Relaxed crystal structures

FeCo3B4 (Pmn21), relaxed in r2SCAN:
{"group": "Pmn2_1", "cell": {"a": 5.969, "b": 3.926, "c": 5.26}, "sites": [["Fe", "2a", 0, 0.8754, 0.178], ["Co", "2a", 0, 0.1235, 0.6773], ["Co", "4b", 0.2513, 0.3727, 0.3221], ["B", "2a", 0, 0.3749, 0.0324], ["B", "2a", 0, 0.6198, 0.5375], ["B", "4b", 0.25, 0.8665, 0.4672]]}
